Relaxed structures from a DFT study of S at the asymmetric 60° grain boundary (-9 3 4)/(-5 -1 20) in C11b MoSi2

They can include metastable forms and reference structures, such as a clean host or a free molecule. Learned potentials proposed many of the starting structures, and made any amorphous part.

The guest in the perfect crystal (Mo48SSi96), relaxed in r2SCAN:
145
Lattice="12.8071 0 0 -4.8027 12.6725 0 -6.4036 -4.8537 11.8517" pbc="T T T"
Mo 1.612 4.203 0.002
Mo 4.811 4.208 0.004
Mo 8.021 4.207 -0.001
Mo 0.01 8.426 0.011
Mo 3.168 8.411 0.018
Mo 6.346 8.376 0.044
Mo -3.183 8.458 0.009
Mo -1.565 12.667 0.003
Si 0.023 2.406 0.992
Si 3.228 2.419 0.998
Si 6.415 2.415 0.992
Si 9.615 2.4 0.987
Si -1.567 6.611 1.008
Si 1.597 6.61 1.013
Si 4.792 6.615 1.003
Si 8.007 6.625 0.992
Si 0.036 10.868 1.03
Si 3.174 10.859 1.046
Si -3.069 10.885 1.126
Si 6.38 10.781 1.349
Si -1.582 0.578 1.962
Si 1.635 0.59 1.987
Si 4.831 0.581 1.982
Si 8.018 0.576 1.964
Si 0.012 4.782 1.975
Si 3.21 4.787 1.976
Si 6.415 4.791 1.967
Si 9.616 4.787 1.965
Si -4.763 8.985 1.995
Si -1.562 9.006 1.992
Si 1.602 9.009 1.991
Si 4.761 8.978 2.003
Mo 3.243 -1.214 2.998
Mo 9.59 -1.222 2.999
Mo -1.588 2.984 2.955
Mo 1.616 2.991 2.964
Mo 4.817 2.998 2.962
Mo 8.019 2.993 2.953
Mo -3.181 7.219 2.951
Mo 0.012 7.214 2.968
Mo 3.202 7.21 2.975
Mo 6.414 7.219 2.969
Mo -4.752 11.447 2.985
Mo 1.615 11.446 2.979
Si -4.794 5.419 3.942
Si -3.196 1.201 3.959
Si 0.016 1.202 3.966
Si 3.222 1.208 3.967
Si 6.417 1.203 3.959
Si -1.59 5.413 3.952
Si 1.61 5.413 3.962
Si 4.815 5.418 3.952
Si -6.393 9.633 3.994
Si -3.176 9.646 3.974
Si 0.019 9.648 3.974
Si 3.202 9.643 3.978
Si -3.195 3.58 4.917
Si 0.009 3.58 4.928
Si 3.213 3.583 4.932
Si 6.416 3.581 4.918
Si -4.79 7.804 4.924
Si -1.592 7.804 4.927
Si 1.612 7.8 4.935
Si 4.811 7.802 4.932
Si -1.591 -0.633 4.953
Si 1.632 -0.629 4.961
Si 4.823 -0.631 4.955
Si 7.999 -0.632 4.96
Mo -4.797 1.787 5.923
Mo -1.595 1.787 5.917
Mo 1.615 1.791 5.929
Mo 4.815 1.79 5.933
Mo -6.391 6.011 5.916
Mo -3.201 6.01 5.906
Mo 0.009 6.013 5.917
Mo 3.221 6.003 5.932
Mo -7.993 10.24 5.923
Mo -4.79 10.242 5.917
Mo -1.589 10.239 5.932
Mo 1.612 10.235 5.938
Si -3.191 -0.004 6.918
Si 0.01 0.001 6.919
Si 3.214 0 6.927
Si 6.413 -0.003 6.928
Si -4.808 4.207 6.886
Si -1.613 4.203 6.894
Si 1.603 4.205 6.913
Si 4.837 4.208 6.892
Si -6.384 8.448 6.906
Si -3.201 8.448 6.9
Si 3.227 8.446 6.905
Si 0.009 8.451 6.882
Si -1.643 6.589 7.84
Si -4.773 -1.828 7.881
Si -1.581 -1.832 7.884
Si 1.595 -1.823 7.881
Si 4.812 -1.829 7.886
Si -3.203 2.367 7.884
Si -0.002 2.367 7.883
Si 3.209 2.379 7.898
Si 6.414 2.371 7.889
Si -7.966 6.601 7.87
Si -4.802 6.602 7.87
Si 1.64 6.589 7.853
Mo -0.059 4.786 8.815
Mo -3.162 -3.619 8.873
Mo 3.186 -3.621 8.865
Mo 6.452 -3.635 8.873
Mo -4.797 0.576 8.89
Mo -1.6 0.575 8.885
Mo 1.604 0.592 8.894
Mo 4.809 0.583 8.896
Mo -6.394 4.799 8.876
Mo -3.236 4.792 8.857
Mo 3.219 4.819 8.901
Mo -4.788 9.033 8.877
Si -0.025 7.416 9.572
Si -9.474 7.332 9.804
Si -3.229 7.258 9.842
Si -6.39 -1.219 9.878
Si -3.185 -1.216 9.881
Si 0.012 -1.22 9.881
Si 3.207 -1.216 9.88
Si -7.974 2.992 9.882
Si -4.81 2.983 9.877
Si -1.619 2.97 9.871
Si 1.559 2.995 9.882
Si -6.367 7.252 9.861
Si -1.958 5.346 10.843
Si -1.573 -3.052 10.855
Si 1.615 -3.066 10.863
Si 4.821 -3.067 10.867
Si -4.769 -3.044 10.859
Si -6.392 1.147 10.863
Si -3.202 1.145 10.862
Si 0 1.143 10.862
Si 3.209 1.159 10.863
Si -7.829 5.4 10.867
Si -4.821 5.377 10.857
S 2.3 5.538 10.924
Si 0.257 5.777 11.02
Mo -7.992 -0.654 11.847
Mo -11.142 7.788 11.844
Mo -4.787 7.804 11.85
Mo -1.588 7.756 11.829

The guest in the perfect crystal (Mo48SSi96), relaxed in r2SCAN:
145
Lattice="12.8071 0 0 -4.8027 12.6725 0 -6.4036 -4.8537 11.8517" pbc="T T T"
S -3.201 10.987 0.281
Si -0.002 2.431 0.984
Si 3.204 2.426 0.985
Si 6.407 2.439 0.982
Si 9.604 2.443 0.982
Si 1.623 6.644 0.979
Si 4.782 6.645 0.978
Si -1.607 6.659 0.972
Si 8.012 6.661 0.971
Si 0.041 10.914 0.963
Si 3.203 10.896 0.978
Si 6.365 10.916 0.962
Si 1.601 0.577 2.008
Si 4.81 0.598 1.969
Si 8.006 0.599 1.956
Si 11.201 0.602 1.968
Si 0.008 4.81 1.96
Si 3.203 4.806 1.959
Si 6.398 4.812 1.958
Si 9.606 4.831 1.96
Si -1.238 8.973 1.966
Si 1.646 9.042 1.958
Si 4.76 9.042 1.958
Si 7.643 8.974 1.965
Si -3.201 9.973 2.073
Mo 9.597 -1.205 2.95
Mo -1.604 3.026 2.944
Mo 4.805 3.014 2.948
Mo 8.008 3.026 2.944
Mo -0.064 -1.194 3.025
Mo 3.267 -1.196 3.026
Mo 6.415 -1.207 2.95
Mo 1.603 2.999 2.951
Mo 0.035 7.216 2.967
Mo 3.203 7.235 2.956
Mo 6.371 7.218 2.967
Mo -3.201 7.297 2.966
Si -3.205 1.224 3.942
Si 6.41 1.222 3.943
Si -4.794 5.446 3.936
Si -1.609 5.445 3.936
Si -0.011 1.228 3.957
Si 3.213 1.223 3.958
Si 1.621 5.416 3.957
Si 4.785 5.418 3.957
Si -6.45 9.676 4.002
Si 0.048 9.675 4.003
Si 3.203 9.671 3.958
Si -3.201 9.567 4.298
Si -1.618 -0.612 4.944
Si 4.823 -0.613 4.945
Si 8.006 -0.617 4.925
Si -3.202 3.603 4.91
Si -0.004 3.6 4.915
Si 3.204 3.59 4.923
Si 6.409 3.599 4.913
Si -4.848 7.8 4.948
Si -1.554 7.8 4.949
Si 1.618 7.819 4.931
Si 4.788 7.819 4.93
Si 1.601 -0.601 4.956
Mo 6.414 -2.42 5.931
Mo 9.598 -2.42 5.93
Mo -1.609 1.807 5.912
Mo 1.601 1.803 5.922
Mo 4.811 1.804 5.917
Mo 8.008 1.805 5.907
Mo -3.201 6.037 5.905
Mo 0.003 6.026 5.908
Mo 3.204 6.022 5.917
Mo 6.402 6.026 5.907
Mo -0.023 -2.416 5.958
Mo 3.227 -2.416 5.959
Si -3.207 0.011 6.911
Si -0.007 0.015 6.92
Si 3.209 0.014 6.92
Si 6.412 0.01 6.913
Si -4.79 4.227 6.885
Si -1.613 4.228 6.886
Si 1.597 4.219 6.891
Si 4.811 4.22 6.89
Si -6.409 8.456 6.918
Si -3.201 8.451 6.943
Si 0.007 8.456 6.919
Si 3.203 8.457 6.905
Si -1.614 -1.822 7.904
Si 1.601 -1.821 7.908
Si 4.818 -1.82 7.905
Si 8.006 -1.824 7.891
Si -3.203 2.389 7.869
Si -0.008 2.387 7.873
Si 3.205 2.388 7.87
Si 6.414 2.386 7.872
Si -4.796 6.614 7.873
Si -1.606 6.615 7.874
Si 1.58 6.607 7.851
Si 4.826 6.607 7.851
Mo -6.377 4.806 8.84
Mo -0.025 4.807 8.84
Mo -3.196 -3.628 8.88
Mo 0 -3.625 8.88
Mo 3.204 -3.624 8.88
Mo 6.399 -3.627 8.88
Mo -4.799 0.591 8.88
Mo -1.606 0.595 8.879
Mo 1.601 0.601 8.879
Mo 4.808 0.6 8.882
Mo -3.202 4.821 8.863
Mo 3.204 4.816 8.856
Si 3.203 7.284 9.712
Si -4.777 3.013 9.841
Si -1.626 3.014 9.841
Si 1.592 3.007 9.842
Si 4.815 3.006 9.843
Si -6.38 7.258 9.847
Si -0.022 7.259 9.847
Si -6.402 -1.197 9.876
Si -3.201 -1.2 9.874
Si 0.003 -1.195 9.874
Si 3.201 -1.193 9.874
Si -3.201 7.251 9.864
Si -7.889 5.381 10.708
Si 1.488 5.382 10.708
Si -4.802 -3.032 10.834
Si -1.581 -3.023 10.832
Si 1.602 -3.032 10.845
Si 4.785 -3.019 10.833
Si -6.391 1.177 10.843
Si -3.202 1.173 10.842
Si -0.011 1.178 10.842
Si 3.204 1.189 10.838
Si -4.781 5.407 10.828
Si -1.62 5.408 10.827
Mo -0.002 -4.836 11.831
Mo 3.206 -4.833 11.831
Mo -8.001 -0.607 11.843
Mo -4.801 -0.631 11.843
Mo -1.602 -0.621 11.841
Mo 1.601 -0.604 11.842
Mo -6.377 3.61 11.801
Mo -3.201 3.604 11.833
Mo -0.024 3.612 11.8
Mo 3.203 3.642 11.798
Mo -8.005 7.808 11.824
Mo 1.603 7.81 11.823

The guest in the perfect crystal (Mo48SSi96), relaxed in r2SCAN:
145
Lattice="12.8071 0 0 -4.8027 12.6725 0 -6.4036 -4.8537 11.8517" pbc="T T T"
Mo 6.392 -0.003 0.035
Mo 9.602 -0.003 0.033
Mo -1.608 4.214 0.023
Mo 1.597 4.204 0.015
Mo 4.794 4.213 0.028
Mo 7.997 4.214 0.023
Mo -3.209 8.43 0.038
Mo 0.017 8.412 0.042
Mo 3.195 8.439 0.035
Mo 6.372 8.412 0.042
Mo -4.806 12.644 0.021
Mo -1.611 12.644 0.021
Si -0.006 2.42 1.011
Si 3.196 2.42 1.013
Si 6.397 2.424 1.018
Si 9.597 2.421 1.014
Si -1.603 6.626 1.018
Si 1.606 6.627 1.025
Si 4.785 6.628 1.027
Si 7.992 6.626 1.019
Si 0.015 10.867 1.044
Si 3.195 10.873 1.026
Si 6.376 10.866 1.044
Si -3.208 10.79 1.158
Si -1.625 0.589 2.018
Si 1.595 0.586 2.013
Si 4.814 0.591 2.021
Si 7.997 0.588 2
Si -0.003 4.799 1.989
Si 3.195 4.8 1.993
Si 6.393 4.799 1.993
Si 9.598 4.798 1.98
Si -1.585 9.003 2.009
Si 1.6 9.024 1.997
Si 4.79 9.024 1.997
Si 7.976 9.003 2.008
Mo -0.01 -1.21 2.987
Mo 3.2 -1.208 2.989
Mo 6.395 -1.209 2.988
Mo 9.6 -1.21 2.987
Mo -1.606 3.007 2.98
Mo 1.597 3.007 2.982
Mo 4.791 3.012 2.991
Mo 7.999 3.008 2.983
Mo -3.209 7.23 2.977
Mo -0.008 7.225 2.985
Mo 3.194 7.232 2.994
Mo 6.399 7.226 2.986
Si 3.194 9.68 3.949
Si -3.21 1.22 3.981
Si -0.005 1.222 3.982
Si 3.194 1.225 3.985
Si 6.398 1.223 3.985
Si -4.79 5.427 3.952
Si -1.627 5.427 3.95
Si 1.602 5.431 3.982
Si 4.788 5.431 3.983
Si -6.404 9.667 3.971
Si -3.208 9.66 3.982
Si -0.014 9.668 3.971
Si -1.594 -0.605 4.947
Si 4.782 -0.601 4.95
Si 7.997 -0.603 4.944
Si -3.207 3.593 4.947
Si -0.012 3.595 4.948
Si 6.402 3.595 4.949
Si -4.793 7.821 4.94
Si -1.623 7.821 4.94
Si 1.548 7.82 4.913
Si 4.841 7.819 4.913
Si 1.594 -0.612 4.957
Si 3.194 3.61 4.96
Mo -3.185 -2.394 5.918
Mo 0.002 -2.415 5.935
Mo 3.186 -2.413 5.936
Mo 6.373 -2.392 5.918
Mo -4.809 1.803 5.95
Mo -1.604 1.804 5.948
Mo -6.377 6.015 5.918
Mo -3.208 6.021 5.939
Mo -0.039 6.015 5.917
Mo 1.594 1.814 5.953
Mo 4.792 1.816 5.956
Mo 3.194 6.07 5.973
Si 3.194 8.622 6.618
Si -3.202 0.013 6.937
Si -0.001 0.008 6.941
Si 3.189 0.01 6.942
Si 6.39 0.016 6.938
Si -4.788 4.213 6.936
Si -1.628 4.213 6.936
Si 1.601 4.218 6.949
Si -6.364 8.492 6.903
Si -3.208 8.458 6.933
Si -0.053 8.493 6.903
Si 4.787 4.219 6.95
Si -4.809 -1.803 7.905
Si -1.59 -1.82 7.904
Si 1.594 -1.835 7.916
Si 4.779 -1.818 7.906
Si -6.401 2.381 7.922
Si -3.207 2.378 7.919
Si -0.015 2.379 7.922
Si 3.193 2.383 7.932
Si -7.649 6.563 7.864
Si -4.766 6.606 7.917
Si -1.651 6.606 7.917
Si 1.232 6.563 7.864
Si 3.195 7.349 8.488
Mo -3.144 -3.582 8.863
Mo 0.002 -3.643 8.909
Mo 3.186 -3.642 8.909
Mo 6.333 -3.581 8.863
Mo -4.807 0.589 8.905
Mo -1.604 0.585 8.909
Mo 1.593 0.586 8.914
Mo 4.791 0.591 8.912
Mo -6.387 4.785 8.945
Mo -3.207 4.804 8.918
Mo -0.031 4.785 8.946
Mo 3.195 4.804 8.969
Si -6.418 -1.203 9.898
Si -3.199 -1.204 9.9
Si -0.005 -1.217 9.905
Si 3.191 -1.216 9.904
Si -8.003 2.979 9.917
Si -4.785 2.984 9.921
Si -1.631 2.983 9.923
Si 1.584 2.977 9.917
Si -6.371 7.242 9.941
Si -3.208 7.239 9.915
Si -0.046 7.242 9.94
S -9.612 6.814 10.476
Si -4.809 -3.034 10.834
Si 1.593 -3.057 10.883
Si -1.603 -3.047 10.877
Si 4.792 -3.047 10.875
Si 3.194 1.149 10.889
Si -6.404 1.153 10.884
Si -3.207 1.154 10.887
Si -0.013 1.151 10.885
Si -4.79 5.381 10.898
Si -1.627 5.381 10.898
Si -7.898 5.278 10.966
Si 1.48 5.278 10.965
